Relaxed structures from a DFT study of interstitial H near the interface of nitrided SiO2 on 4H-SiC(11-20)

They can include metastable forms and reference structures, such as a clean host or a free molecule. Learned potentials proposed many of the starting structures, and made any amorphous part.

A periodic cell (C136H9N24O120Si214, net moment 1 μB), relaxed in HSE06:
503
Lattice="10.6618 10.0772 0 -10.6618 10.0772 0 0.2082 1.0451 27.3764" pbc="T T T"
Si -8.03 10.246 0.615
Si 2.633 10.253 0.623
C -7.941 12.208 0.582
C 2.723 12.211 0.586
Si 0.949 2.882 0.657
Si -0.71 5.388 0.692
Si -4.462 7.816 0.728
Si 6.2 7.816 0.729
C -4.36 9.69 0.718
C 6.302 9.69 0.72
Si -2.649 10.482 0.741
Si 8.013 10.482 0.743
Si 0.95 12.961 0.659
Si -0.708 15.465 0.697
Si 4.59 5.285 0.801
Si 0.942 7.845 0.787
Si -4.401 12.93 0.801
Si 6.262 12.93 0.804
Si 4.591 15.361 0.8
Si 0.939 17.919 0.791
N -4.451 4.603 0.918
N 0.874 4.643 0.869
N -6.031 7.035 0.927
N 4.63 7.036 0.929
N -0.643 7.136 0.915
N -9.656 9.604 0.872
N 1.008 9.607 0.873
N -2.817 12.228 0.929
N 7.846 12.228 0.932
N -4.452 14.681 0.917
N 0.876 14.721 0.873
N -0.646 17.212 0.92
C 0.038 2.127 2.147
C -1.728 4.668 2.133
C -7.043 9.658 2.14
C 3.619 9.659 2.144
C 0.038 12.205 2.147
C -1.728 14.745 2.135
Si 0.075 0.238 2.186
Si -1.753 2.777 2.191
C 3.58 4.64 2.236
Si -3.497 5.283 2.213
Si 1.817 5.273 2.217
C -3.452 7.17 2.164
C 1.879 7.153 2.233
C 7.209 7.17 2.166
Si -7.012 7.751 2.222
Si -1.677 7.798 2.192
Si 3.65 7.752 2.224
C -1.699 9.7 2.167
C 8.963 9.7 2.168
Si -5.287 10.34 2.213
Si 0.075 10.316 2.187
Si 5.376 10.34 2.216
Si -7.082 12.82 2.216
Si 3.581 12.822 2.219
Si -1.753 12.854 2.19
C 3.581 14.718 2.237
Si 1.819 15.35 2.219
Si -3.498 15.36 2.213
C 1.879 17.23 2.235
Si -1.679 17.875 2.195
C -5.319 12.222 2.26
C 5.343 12.222 2.263
Si 0.916 2.751 3.732
Si -0.84 5.283 3.733
Si -4.361 7.797 3.741
Si 6.301 7.797 3.742
C -4.375 9.69 3.737
C 6.287 9.69 3.739
Si -7.943 10.295 3.719
Si -2.593 10.325 3.742
Si 2.719 10.295 3.722
Si 8.069 10.325 3.743
C -7.971 12.193 3.737
C 2.69 12.194 3.739
Si 0.916 12.829 3.733
Si -0.84 15.36 3.734
C 0.933 4.644 3.758
C -4.377 4.66 3.77
Si 4.494 5.274 3.772
C -6.141 7.175 3.777
C -0.828 7.183 3.758
C 4.521 7.174 3.778
Si 0.959 7.793 3.763
C -9.723 9.686 3.751
C 0.938 9.686 3.752
C -2.6 12.227 3.76
C 8.062 12.228 3.761
Si -4.392 12.843 3.772
Si 6.271 12.844 3.774
C -4.378 14.737 3.77
C 0.933 14.721 3.759
Si 4.495 15.351 3.773
C -0.829 17.26 3.76
Si 0.959 17.87 3.764
Si 0.059 0.239 5.29
C 0.048 2.132 5.282
Si -1.724 2.761 5.296
C 3.603 4.639 5.297
C -1.723 4.651 5.278
Si -3.497 5.283 5.296
Si 1.827 5.273 5.291
C -3.484 7.177 5.281
C 1.844 7.17 5.293
C 7.178 7.177 5.282
Si -7.04 7.796 5.297
Si -1.711 7.8 5.29
Si 3.621 7.796 5.298
C -7.048 9.685 5.27
C -1.717 9.688 5.282
C 3.614 9.685 5.272
C 8.945 9.688 5.283
Si -5.268 10.316 5.277
Si 0.059 10.316 5.29
Si 5.393 10.316 5.279
C -5.283 12.21 5.294
C 0.047 12.21 5.282
C 5.379 12.211 5.295
Si -7.064 12.827 5.281
Si -1.724 12.838 5.296
Si 3.598 12.827 5.282
C -1.723 14.728 5.279
C 3.604 14.717 5.297
Si 1.827 15.35 5.292
Si -3.497 15.36 5.297
C 1.844 17.247 5.294
Si -1.711 17.877 5.292
Si 0.939 2.756 6.819
C -4.388 4.649 6.829
C 0.941 4.645 6.825
Si -0.831 5.28 6.818
Si 4.497 5.276 6.828
C -6.155 7.172 6.831
C -0.823 7.174 6.822
C 4.507 7.172 6.832
Si -4.38 7.799 6.815
Si 0.952 7.796 6.823
Si 6.282 7.798 6.815
C -9.714 9.685 6.829
C -4.384 9.687 6.814
C 0.947 9.685 6.83
C 6.278 9.687 6.815
Si -7.94 10.316 6.816
Si -2.608 10.32 6.82
Si 2.721 10.316 6.817
Si 8.054 10.32 6.82
C -7.947 12.209 6.823
C -2.616 12.213 6.831
C 2.714 12.209 6.824
C 8.046 12.214 6.831
Si -4.393 12.838 6.826
Si 0.939 12.833 6.82
Si 6.269 12.838 6.826
C -4.388 14.726 6.829
C 0.941 14.722 6.826
Si -0.831 15.357 6.818
Si 4.497 15.353 6.828
C -0.823 17.251 6.823
Si 0.952 17.873 6.823
C -3.488 7.174 8.344
C 7.174 7.174 8.345
Si -5.275 10.32 8.347
Si 5.387 10.32 8.348
C 0.051 2.132 8.357
Si -1.725 2.757 8.366
C -1.723 4.646 8.355
C 3.606 4.647 8.36
Si -3.496 5.281 8.358
Si 1.831 5.277 8.357
C 1.843 7.172 8.351
Si -7.045 7.798 8.363
Si -1.713 7.797 8.353
Si 3.617 7.798 8.364
C -7.051 9.688 8.357
C -1.717 9.686 8.356
C 3.611 9.688 8.358
C 8.945 9.686 8.357
Si 0.058 10.316 8.37
C -5.283 12.213 8.353
C 0.05 12.209 8.357
C 5.379 12.213 8.354
Si -7.058 12.835 8.363
Si -1.726 12.834 8.366
Si 3.603 12.835 8.364
C -1.723 14.723 8.355
C 3.606 14.724 8.36
Si -3.496 15.358 8.358
Si 1.831 15.354 8.357
C 1.843 17.249 8.351
Si -1.713 17.874 8.353
Si 0.058 20.393 8.37
Si 0.932 2.752 9.897
C 0.939 4.641 9.89
C -4.388 4.651 9.891
Si -0.837 5.274 9.892
Si 4.5 5.28 9.891
C -6.148 7.177 9.898
C -0.819 7.169 9.881
C 4.514 7.177 9.899
Si -4.373 7.8 9.877
Si 0.958 7.793 9.884
Si 6.289 7.8 9.878
C -9.713 9.683 9.917
C -4.382 9.688 9.874
C 0.949 9.683 9.918
C 6.28 9.688 9.875
Si -7.938 10.315 9.902
Si -2.606 10.318 9.893
Si 2.724 10.315 9.903
Si 8.056 10.318 9.893
C -7.951 12.211 9.908
C -2.62 12.212 9.904
C 2.711 12.21 9.908
C 8.042 12.211 9.903
Si -4.396 12.839 9.884
Si 0.932 12.829 9.897
Si 6.266 12.839 9.884
C -4.388 14.728 9.892
C 0.939 14.718 9.89
Si -0.837 15.351 9.893
Si 4.5 15.357 9.89
C -0.819 17.246 9.882
Si 0.958 17.871 9.884
C 0.041 2.127 11.429
C -1.738 4.639 11.434
C 3.62 4.655 11.424
Si -3.51 5.285 11.427
Si 1.835 5.266 11.418
C -3.48 7.181 11.402
C 1.854 7.173 11.402
C 7.182 7.181 11.403
Si -7.028 7.797 11.439
Si -1.694 7.798 11.413
Si 3.634 7.797 11.44
C -7.048 9.695 11.445
C -1.719 9.69 11.431
C 3.614 9.694 11.446
C 8.943 9.69 11.431
Si -5.262 10.323 11.404
Si 5.4 10.322 11.405
C -5.281 12.224 11.412
C 0.041 12.204 11.43
C 5.381 12.223 11.412
Si -7.069 12.841 11.448
Si 3.592 12.84 11.447
C -1.738 14.716 11.435
C 3.619 14.732 11.424
Si 1.834 15.343 11.418
Si -3.51 15.362 11.428
C 1.854 17.25 11.402
Si -1.694 17.875 11.413
Si -1.742 2.744 11.452
Si 0.057 10.307 11.469
Si -1.742 12.822 11.453
Si 0.057 20.384 11.468
Si -0.817 5.283 12.941
C -0.767 7.169 12.938
C -4.364 9.692 12.94
C 6.298 9.691 12.941
Si -0.816 15.36 12.943
C -0.767 17.246 12.939
Si 0.889 2.718 12.994
C 0.93 4.622 12.959
Si 4.481 5.288 12.983
C -6.103 7.171 13.001
C 4.558 7.171 13.003
Si -4.338 7.796 12.957
Si 1 7.788 12.955
Si 6.324 7.796 12.959
Si -7.954 10.336 12.99
Si -2.588 10.298 12.997
Si 2.708 10.336 12.99
Si 8.075 10.297 12.997
C -7.997 12.22 13.026
C -2.643 12.203 13.027
C 2.665 12.22 13.025
C 8.019 12.202 13.026
Si -4.412 12.847 12.965
Si 0.889 12.795 12.995
Si 6.25 12.846 12.964
C -4.395 14.737 13.003
C 0.93 14.699 12.96
C 6.266 14.737 13.002
Si 4.481 15.365 12.981
Si 1 17.865 12.954
C 0.953 9.676 13.068
C 0.953 19.753 13.067
N -3.331 7.137 14.25
N 2.019 7.103 14.215
N -5.442 12.218 14.236
N 5.221 12.217 14.236
N 2.019 17.181 14.214
N -0.089 2.002 14.304
N 3.489 4.624 14.292
N -1.648 9.576 14.33
N 9.015 9.577 14.33
N -0.089 12.079 14.305
N 3.49 14.701 14.291
N -3.33 17.214 14.251
Si -3.418 5.381 14.444
Si 1.881 5.371 14.388
Si -1.721 7.815 14.411
Si -5.314 10.457 14.355
Si 5.348 10.456 14.356
Si 1.883 15.448 14.387
Si -3.417 15.459 14.447
Si -1.721 17.892 14.412
Si -1.669 2.766 14.516
C -1.663 4.669 14.525
Si -7.072 7.821 14.46
Si 3.59 7.822 14.462
C -7.01 9.686 14.463
C 3.651 9.687 14.464
Si -1.668 12.844 14.518
Si -7.02 12.951 14.453
Si 3.643 12.951 14.452
C -1.661 14.746 14.529
Si -0.063 10.329 14.554
Si -0.062 20.407 14.552
H -7.519 10.041 15.368
H 3.143 10.042 15.369
O -4.323 10.122 15.575
O 6.336 10.115 15.577
O 0.916 5.161 15.703
O -1.017 7.111 15.721
O 0.919 15.239 15.704
O -1.015 17.19 15.722
O -4.199 4.944 15.789
H -2.244 12.351 15.786
H 8.417 12.352 15.785
O -4.197 15.021 15.791
Si -0.682 5.504 15.891
O -6.494 7.323 15.892
O 4.167 7.328 15.896
Si -0.678 15.584 15.895
O -7.513 12.605 15.983
O 3.149 12.604 15.981
O 0.435 9.911 16.078
O 0.44 19.989 16.074
O 4.155 4.682 17.105
O 4.154 14.758 17.105
Si -4.288 10.016 17.156
Si 6.376 10.014 17.158
Si -4.927 15.131 17.208
Si 5.733 15.131 17.206
O -1.125 5.066 17.384
Si -6.04 7.595 17.413
Si 4.623 7.595 17.419
Si -7.327 13.402 17.399
Si 3.335 13.4 17.397
O -1.111 15.153 17.392
O -5.549 9.12 17.603
O 5.117 9.119 17.614
O -2.92 9.33 17.599
O 7.747 9.331 17.599
O -4.837 6.567 17.748
O 5.827 6.567 17.75
Si 0.523 9.971 17.712
Si 0.529 20.054 17.709
O -4.265 11.488 17.767
O 6.401 11.488 17.763
O 0.411 1.446 18.125
O 1.905 3.578 18.075
O 0.413 11.516 18.134
O 1.905 13.65 18.073
O -4.258 14.079 18.225
O 6.404 14.078 18.222
O -8.722 9.421 18.27
O 1.929 9.404 18.273
O 3.414 17.408 18.449
O 3.416 7.325 18.455
O -6.443 12.591 18.495
O 4.221 12.588 18.491
O -0.609 9.162 18.556
O -0.6 19.243 18.552
Si 5.827 12.649 18.695
Si -4.837 12.65 18.699
Si 0.943 2.673 19.008
Si -0.804 5.026 18.963
Si -2.155 9.289 19.012
Si 8.516 9.292 19.01
Si 0.946 12.746 19.011
Si -0.787 15.107 18.972
O 0.419 6.038 19.303
Si -7.923 8.496 19.337
Si 2.728 8.482 19.343
O 0.44 16.112 19.319
O -0.356 3.54 19.41
O -0.349 13.617 19.413
O -2.778 8.03 19.806
O -2.764 18.11 19.805
O -2.059 5.498 19.879
O -2.412 10.595 19.943
O 8.257 10.598 19.941
O -2.042 15.58 19.887
O -6.72 9.291 20.06
O 3.921 9.286 20.07
O -4.359 12.422 20.207
O 6.305 12.421 20.203
O -8.874 12.268 20.293
O 1.795 12.269 20.295
O 1.78 7.871 20.505
O 1.789 17.971 20.501
Si 0.642 6.761 20.736
Si 0.663 16.853 20.744
Si -2.241 6.857 20.761
Si -2.224 16.941 20.765
Si 7.19 11.292 20.95
Si -3.466 11.299 20.956
O -0.773 7.383 21.228
O -0.757 17.469 21.231
O -4.531 10.17 21.448
O 6.127 10.158 21.426
Si -6.109 9.783 21.466
Si 4.548 9.78 21.467
O -6.935 11.116 21.81
O 3.732 11.118 21.816
Si -8.32 11.921 21.754
Si 2.347 11.923 21.757
O 0.996 5.667 21.882
O 1.035 15.782 21.904
O -3.208 6.607 22.021
O -3.189 16.697 22.026
O 8.018 12.042 22.123
O -2.617 12.059 22.109
O -6.354 8.604 22.542
O -9.486 11.058 22.485
O 1.18 11.06 22.487
O 4.318 8.607 22.55
O -7.993 13.238 22.642
O 2.669 13.241 22.643
O -1.021 4.108 22.651
O -0.981 14.201 22.663
Si 8.288 13.35 23.046
Si -2.338 13.36 23.042
O -3.656 14.307 22.956
O 6.97 14.297 22.954
Si 0.151 5.131 23.16
Si 0.185 15.236 23.173
Si -3.834 5.8 23.292
Si -3.81 15.886 23.297
O -5.364 6.324 23.554
O 5.32 6.325 23.563
H 2.593 6.753 23.607
Si -5.727 7.898 23.846
Si 4.949 7.9 23.852
O -0.485 6.349 23.982
O -0.465 16.449 23.991
O -4.274 8.537 24.074
O 6.41 8.533 24.066
Si -9.642 10.847 24.079
Si 1.03 10.852 24.082
Si 2.317 3.386 24.203
O 1.17 4.504 24.233
Si 2.326 13.474 24.206
O 1.214 14.623 24.245
O 10.132 10.748 24.447
O -8.775 9.582 24.541
O 1.922 9.604 24.541
O -0.516 10.722 24.458
O -2.08 12.853 24.563
O 8.549 12.861 24.572
O -2.974 5.987 24.662
O -2.953 16.073 24.667
O -8.993 12.125 24.829
O 1.651 12.146 24.828
O -3.093 10.517 25.025
O 7.561 10.519 25.037
Si -1.567 6.654 25.12
O -6.666 8.237 25.133
O -1.779 8.251 25.053
O -7.079 13.845 25.111
O 3.602 13.828 25.113
Si -1.55 16.744 25.128
O -1.766 18.341 25.072
O 4.041 8.271 25.157
Si -3.229 8.931 25.211
Si 7.437 8.932 25.215
Si -1.765 11.409 25.202
Si 8.884 11.418 25.206
Si -7.823 9.177 25.78
Si 2.863 9.195 25.788
O -1.125 6.131 26.588
O -3.75 8.406 26.639
O 6.908 8.403 26.64
O -7.28 10.492 26.627
O 3.394 10.511 26.636
Si -6.623 14.077 26.64
Si 4.044 14.073 26.643
O -1.115 16.208 26.592
H 0.419 3.618 26.796
O 1.901 8.386 26.808
O -1.502 11.409 26.789
O 9.16 11.413 26.791
O -5.073 13.556 26.849
H 0.421 13.699 26.798
O 1.888 18.449 26.811
O 4.113 5.624 26.869
O 5.593 13.552 26.854
O 4.115 15.697 26.869
H -4.69 11.08 27.203
H 5.972 11.08 27.206

A periodic cell (C136H9N24O120Si214, charge -1), relaxed in HSE06:
503
Lattice="10.6618 10.0772 0 -10.6618 10.0772 0 0.2082 1.0451 27.3764" pbc="T T T"
Si -8.039 10.248 0.613
C -7.948 12.207 0.591
C 2.712 12.231 0.613
Si 0.945 2.886 0.658
Si -0.711 5.396 0.692
Si -4.467 7.817 0.73
Si 6.184 7.811 0.717
C -4.364 9.691 0.72
C 6.265 9.684 0.73
Si 2.61 10.287 0.655
Si -2.652 10.485 0.738
Si 7.977 10.455 0.719
Si 0.943 12.97 0.669
Si -0.718 15.467 0.68
Si 4.577 5.288 0.792
Si 0.942 7.866 0.792
Si -4.409 12.932 0.801
Si 6.263 12.923 0.809
Si 4.587 15.356 0.8
Si 0.931 17.919 0.786
N -4.454 4.599 0.923
N 0.869 4.646 0.873
N -6.035 7.032 0.93
N -0.645 7.143 0.92
N -9.665 9.605 0.869
N 0.99 9.626 0.903
N -2.824 12.229 0.935
N 7.847 12.211 0.922
N -4.464 14.68 0.92
N 0.867 14.727 0.879
N -0.651 17.212 0.918
N 4.619 7.031 0.95
C 0.033 2.128 2.149
C -1.732 4.666 2.133
C -7.049 9.658 2.139
C -1.737 14.749 2.132
Si 0.064 0.238 2.18
Si -1.758 2.77 2.183
C 3.572 4.642 2.236
Si -3.5 5.284 2.213
Si 1.812 5.28 2.217
C -3.456 7.172 2.167
C 1.868 7.159 2.245
C 7.198 7.173 2.169
Si -7.018 7.751 2.221
Si -1.681 7.802 2.193
Si 3.639 7.757 2.229
C -1.71 9.705 2.174
C 3.6 9.667 2.167
C 8.951 9.7 2.154
Si -5.293 10.342 2.213
Si 0.061 10.326 2.205
Si 5.357 10.34 2.222
C 0.028 12.214 2.16
Si -7.089 12.823 2.217
Si 3.575 12.832 2.229
Si -1.762 12.86 2.192
C 3.577 14.726 2.243
Si -3.507 15.366 2.208
Si 1.812 15.355 2.22
C 1.873 17.234 2.236
Si -1.69 17.874 2.186
C -5.325 12.223 2.265
C 5.338 12.225 2.271
Si 0.911 2.753 3.731
Si -0.845 5.284 3.731
Si -4.365 7.8 3.741
Si 6.294 7.799 3.74
C -9.731 9.688 3.749
C -4.382 9.692 3.741
C 6.28 9.692 3.743
Si -7.95 10.296 3.717
Si -2.602 10.329 3.744
Si 2.709 10.299 3.735
Si 8.061 10.326 3.733
C -7.977 12.195 3.741
C 2.684 12.2 3.75
Si 0.909 12.835 3.739
Si -0.848 15.364 3.728
C 0.928 4.646 3.761
C -4.381 4.663 3.773
Si 4.488 5.278 3.77
C -6.145 7.178 3.779
C -0.835 7.185 3.763
C 4.513 7.178 3.786
Si 0.952 7.798 3.769
C 0.928 9.692 3.769
C -2.608 12.231 3.766
C 8.057 12.229 3.76
Si -4.399 12.847 3.773
Si 6.266 12.846 3.776
C -4.385 14.74 3.771
C 0.928 14.726 3.763
Si 4.492 15.356 3.774
C -0.835 17.264 3.757
Si 0.952 17.873 3.761
Si 0.054 0.241 5.287
C 0.044 2.135 5.284
Si -1.728 2.763 5.293
C 3.599 4.642 5.298
C -1.727 4.652 5.28
Si -3.5 5.286 5.297
Si 1.823 5.276 5.291
C -3.488 7.179 5.284
C 1.839 7.173 5.3
C 7.173 7.18 5.284
Si -7.045 7.8 5.296
Si -1.715 7.803 5.292
Si 3.617 7.799 5.302
C -7.054 9.688 5.271
C -1.724 9.692 5.287
C 3.609 9.689 5.283
C 8.94 9.691 5.279
Si -5.274 10.319 5.278
Si 0.052 10.32 5.299
Si 5.389 10.318 5.281
C -5.288 12.213 5.298
C 0.041 12.214 5.29
C 5.375 12.213 5.3
Si -7.069 12.83 5.282
Si -1.73 12.842 5.297
Si 3.594 12.831 5.286
C -1.728 14.731 5.279
C 3.6 14.721 5.3
Si -3.502 15.364 5.295
Si 1.823 15.354 5.292
C 1.84 17.251 5.294
Si -1.716 17.879 5.288
Si 0.936 2.759 6.819
C 0.938 4.647 6.828
C -4.39 4.652 6.831
Si -0.833 5.282 6.818
Si 4.494 5.279 6.828
C -6.158 7.175 6.832
C -0.826 7.176 6.825
C 4.504 7.174 6.837
Si -4.383 7.801 6.815
Si 0.949 7.799 6.827
Si 6.279 7.801 6.815
C -9.718 9.688 6.829
C -4.389 9.69 6.816
C 0.943 9.688 6.838
C 6.275 9.689 6.818
Si -7.944 10.319 6.815
Si -2.613 10.322 6.822
Si 2.718 10.319 6.823
Si 8.051 10.322 6.817
C -7.951 12.212 6.826
C -2.62 12.216 6.835
C 2.711 12.212 6.83
C 8.043 12.216 6.832
Si -4.397 12.84 6.827
Si 0.935 12.837 6.823
Si 6.267 12.84 6.827
C -4.391 14.729 6.831
C 0.938 14.725 6.828
Si -0.835 15.36 6.816
Si 4.495 15.357 6.828
C -0.826 17.254 6.822
Si 0.949 17.876 6.822
C -3.489 7.177 8.345
C 7.173 7.176 8.346
Si -5.277 10.322 8.348
Si 5.386 10.322 8.349
C 0.049 2.134 8.358
Si -1.727 2.759 8.365
C -1.724 4.648 8.357
C 3.605 4.649 8.363
Si -3.497 5.284 8.358
Si 1.83 5.279 8.358
C 1.841 7.174 8.355
Si -7.047 7.801 8.362
Si -1.715 7.799 8.354
Si 3.615 7.8 8.367
C -7.054 9.691 8.357
C -1.719 9.688 8.36
C 3.609 9.69 8.363
C 8.943 9.688 8.355
Si 0.056 10.319 8.375
C -5.285 12.216 8.356
C 0.048 12.211 8.362
C 5.377 12.215 8.356
Si -7.06 12.838 8.365
Si -1.728 12.837 8.368
Si 3.602 12.838 8.366
C -1.725 14.726 8.356
C 3.605 14.727 8.362
Si -3.498 15.361 8.358
Si 1.829 15.357 8.357
C 1.841 17.252 8.351
Si -1.715 17.876 8.352
Si 0.056 20.396 8.368
Si 0.932 2.754 9.897
C 0.939 4.643 9.892
C -4.388 4.653 9.891
Si -0.836 5.276 9.893
Si 4.5 5.282 9.892
C -6.148 7.179 9.896
C -0.819 7.171 9.883
C 4.514 7.179 9.902
Si -4.373 7.802 9.877
Si 0.958 7.795 9.887
Si 6.289 7.801 9.879
C -9.714 9.685 9.916
C -4.383 9.69 9.875
C 0.948 9.685 9.922
C 6.28 9.689 9.876
Si -7.939 10.318 9.902
Si -2.606 10.32 9.895
Si 2.724 10.317 9.907
Si 8.056 10.32 9.893
C -7.951 12.213 9.911
C -2.621 12.214 9.907
C 2.71 12.212 9.91
C 8.042 12.213 9.905
Si -4.397 12.842 9.886
Si 0.932 12.831 9.899
Si 6.266 12.841 9.885
C -4.388 14.73 9.893
C 0.938 14.721 9.89
Si -0.837 15.353 9.893
Si 4.5 15.36 9.889
C -0.819 17.248 9.881
Si 0.958 17.873 9.882
C 0.042 2.129 11.431
C -1.736 4.641 11.436
C 3.621 4.657 11.427
Si -3.508 5.286 11.426
Si 1.836 5.268 11.42
C -3.478 7.183 11.402
C 1.856 7.175 11.405
C 7.184 7.183 11.404
Si -7.026 7.8 11.437
Si -1.692 7.8 11.414
Si 3.636 7.799 11.444
C -7.047 9.697 11.445
C -1.718 9.692 11.434
C 3.615 9.696 11.449
C 8.944 9.692 11.431
Si -5.261 10.325 11.404
Si 5.401 10.324 11.405
C -5.28 12.226 11.414
C 0.042 12.206 11.432
C 5.382 12.225 11.412
Si 3.593 12.842 11.448
C -1.736 14.718 11.436
C 3.621 14.734 11.422
Si 1.836 15.345 11.416
Si -3.508 15.364 11.428
C 1.856 17.252 11.4
Si -1.692 17.877 11.413
Si -1.741 2.746 11.453
Si 0.058 10.309 11.472
Si -7.069 12.843 11.451
Si -1.741 12.824 11.454
Si 0.059 20.386 11.467
Si -0.814 5.284 12.944
C -0.765 7.17 12.94
C -4.362 9.693 12.939
C 6.3 9.692 12.939
Si -0.812 15.361 12.943
C -0.763 17.248 12.937
Si 0.891 2.72 12.996
C 0.933 4.624 12.961
Si 4.484 5.29 12.986
C -6.1 7.172 12.996
C 4.561 7.172 13.007
Si -4.335 7.797 12.956
Si 1.003 7.789 12.958
Si 6.327 7.797 12.96
Si -7.951 10.338 12.99
Si -2.584 10.299 13
Si 2.711 10.337 12.993
Si 8.077 10.298 12.998
C -7.995 12.222 13.03
C -2.64 12.204 13.029
C 2.668 12.221 13.025
C 8.021 12.203 13.026
Si -4.409 12.849 12.966
Si 0.892 12.796 12.996
Si 6.253 12.847 12.964
C -4.392 14.739 13.004
C 0.935 14.701 12.957
C 6.27 14.738 12.998
Si 4.486 15.367 12.978
Si 1.004 17.867 12.952
C 0.956 9.678 13.07
C 0.957 19.755 13.063
N -3.329 7.137 14.249
N 2.022 7.104 14.218
N -5.439 12.22 14.235
N 5.225 12.217 14.234
N 2.025 17.183 14.21
N -0.087 2.003 14.303
N 3.492 4.625 14.295
N -1.643 9.577 14.332
N 9.021 9.577 14.328
N -0.085 12.079 14.306
N 3.496 14.702 14.286
N -3.325 17.214 14.251
Si -3.415 5.381 14.443
Si 1.885 5.372 14.392
Si -1.718 7.815 14.415
Si -5.309 10.46 14.354
Si 5.352 10.455 14.357
Si 3.647 12.952 14.449
Si 1.89 15.45 14.383
Si -3.409 15.459 14.448
Si -1.715 17.892 14.413
Si -1.666 2.767 14.518
C -1.659 4.669 14.529
Si -7.065 7.823 14.456
Si 3.594 7.822 14.47
C -7.005 9.688 14.463
C 3.655 9.688 14.466
Si -1.663 12.845 14.52
Si -7.015 12.952 14.46
C -1.653 14.748 14.529
Si -0.056 20.407 14.549
Si -0.056 10.33 14.559
H -7.513 10.04 15.369
H 3.149 10.044 15.373
O -4.305 10.133 15.565
O 6.35 10.112 15.566
O 0.919 5.159 15.705
O -1.015 7.11 15.723
O 0.931 15.239 15.698
O -1.007 17.188 15.719
O -4.202 4.937 15.78
H -2.239 12.354 15.788
H 8.421 12.351 15.786
O -4.186 15.015 15.79
Si -0.678 5.503 15.901
O -6.478 7.321 15.881
O 4.17 7.326 15.901
Si -0.666 15.582 15.897
O -7.495 12.603 15.992
O 3.152 12.604 15.973
O 0.45 9.911 16.076
O 0.459 19.986 16.062
O 4.179 4.674 17.112
Si -4.26 10.017 17.146
O 4.157 14.756 17.103
Si 6.397 10.009 17.15
Si -4.905 15.129 17.215
Si 5.737 15.125 17.202
O -1.111 5.068 17.395
Si -6.017 7.598 17.401
Si 4.636 7.594 17.425
Si -7.295 13.393 17.414
Si 3.345 13.392 17.395
O -1.079 15.147 17.394
O -5.526 9.123 17.584
O 5.135 9.118 17.601
O -2.9 9.308 17.575
O 7.769 9.323 17.58
O -4.82 6.564 17.733
O 5.847 6.568 17.741
Si 0.546 9.955 17.717
O 6.423 11.488 17.74
Si 0.553 20.057 17.699
O -4.225 11.487 17.759
O 0.434 1.451 18.104
O 1.94 3.569 18.094
O 0.423 11.496 18.15
O 1.917 13.628 18.072
O -4.226 14.077 18.225
O 6.413 14.074 18.211
O -8.692 9.432 18.254
O 1.953 9.389 18.267
O 3.442 17.419 18.439
O 3.439 7.322 18.465
O -0.59 9.128 18.534
O -6.4 12.58 18.499
O 4.239 12.574 18.472
O -0.576 19.243 18.531
Si -4.792 12.645 18.705
Si 5.843 12.639 18.684
Si 0.966 2.66 19.013
Si -0.779 5.018 18.977
Si -2.136 9.252 18.991
Si 8.537 9.286 18.995
Si 0.969 12.724 19.027
Si -0.737 15.105 18.974
O 0.439 6.032 19.315
Si -7.885 8.516 19.325
O 0.503 16.101 19.306
O -0.331 3.53 19.41
Si 2.759 8.488 19.36
O -0.32 13.609 19.415
O -2.765 7.991 19.776
O -2.731 18.101 19.786
O -2.034 5.473 19.9
O -2.396 10.553 19.92
O 8.275 10.6 19.908
O -1.984 15.589 19.882
O -6.68 9.314 20.042
O 3.946 9.307 20.062
O -4.298 12.409 20.204
O 6.321 12.415 20.186
O -8.863 12.231 20.294
O 1.825 12.247 20.301
O 1.792 7.874 20.504
O 1.838 17.984 20.487
Si 0.713 16.861 20.727
Si -2.223 6.844 20.764
Si 0.663 6.762 20.75
Si -2.169 16.953 20.764
Si 7.206 11.28 20.93
Si -3.414 11.278 20.956
O -0.761 7.389 21.222
O -0.695 17.506 21.184
O 6.158 10.151 21.412
Si 4.579 9.737 21.5
Si -6.087 9.788 21.466
O -4.51 10.179 21.458
O -6.939 11.099 21.83
O 3.767 11.1 21.822
Si -8.333 11.892 21.769
Si 2.38 11.89 21.767
O 0.991 5.661 21.892
O 1.084 15.804 21.893
O -3.195 6.608 22.023
O -3.075 16.697 22.042
O -2.506 11.995 22.085
O 8.055 12.054 22.069
O -6.335 8.591 22.521
O 4.347 8.57 22.529
O -9.508 11.025 22.479
O 1.196 11.043 22.489
O 2.69 13.218 22.647
O -1.011 4.095 22.718
O -8.032 13.21 22.655
O -0.832 14.12 22.663
O -3.518 14.262 22.8
O 6.98 14.292 22.947
Si -2.232 13.324 22.996
Si 8.287 13.325 23.047
Si 0.165 5.14 23.186
Si 0.255 15.236 23.17
Si -3.769 15.821 23.243
Si -3.823 5.793 23.291
O 5.346 6.074 23.415
O -5.353 6.321 23.554
Si -5.725 7.895 23.839
H 3.303 6.897 23.878
Si 4.625 7.593 23.853
O -0.482 6.366 23.986
O -0.445 16.423 23.977
O 6.254 8.163 24.101
O -4.276 8.54 24.078
Si -9.701 10.827 24.073
Si 1.029 10.852 24.087
Si 2.286 3.37 24.216
Si 2.347 13.47 24.205
O 1.326 14.698 24.245
O 1.186 4.529 24.263
O 10.073 10.664 24.415
O -8.796 9.588 24.547
O -0.52 10.69 24.456
O -2.047 12.837 24.539
O 1.933 9.638 24.578
O 8.466 12.75 24.55
O -2.907 15.888 24.642
O -2.968 5.982 24.663
O -9.087 12.125 24.821
O 1.583 12.19 24.816
O 7.453 10.365 24.887
O -3.097 10.52 25.039
O -1.877 18.249 25.003
Si -1.565 6.658 25.122
O -6.675 8.245 25.117
O -1.787 8.253 25.066
Si 7.275 8.767 25.126
Si 8.76 11.27 25.131
O -7.099 13.769 25.132
O 3.627 13.771 25.128
Si -1.574 16.676 25.091
Si -3.234 8.935 25.216
Si -1.755 11.401 25.195
O 4.183 8.494 25.285
Si -7.834 9.182 25.772
Si 2.911 9.261 25.814
O -1.128 6.133 26.593
O -3.761 8.404 26.642
O -7.289 10.497 26.623
Si -6.629 14.065 26.639
O -1.105 16.197 26.578
O 6.925 8.383 26.664
O 3.361 10.615 26.665
O 9.028 11.299 26.724
Si 4.043 14.056 26.654
H 0.41 3.617 26.802
O 1.923 8.443 26.832
O -1.504 11.412 26.789
H 0.417 13.7 26.809
O 1.892 18.45 26.815
O 4.104 5.611 26.868
O -5.081 13.543 26.858
O 5.591 13.542 26.869
O 4.116 15.686 26.871
H -4.694 11.081 27.206
H 5.935 11.064 27.211
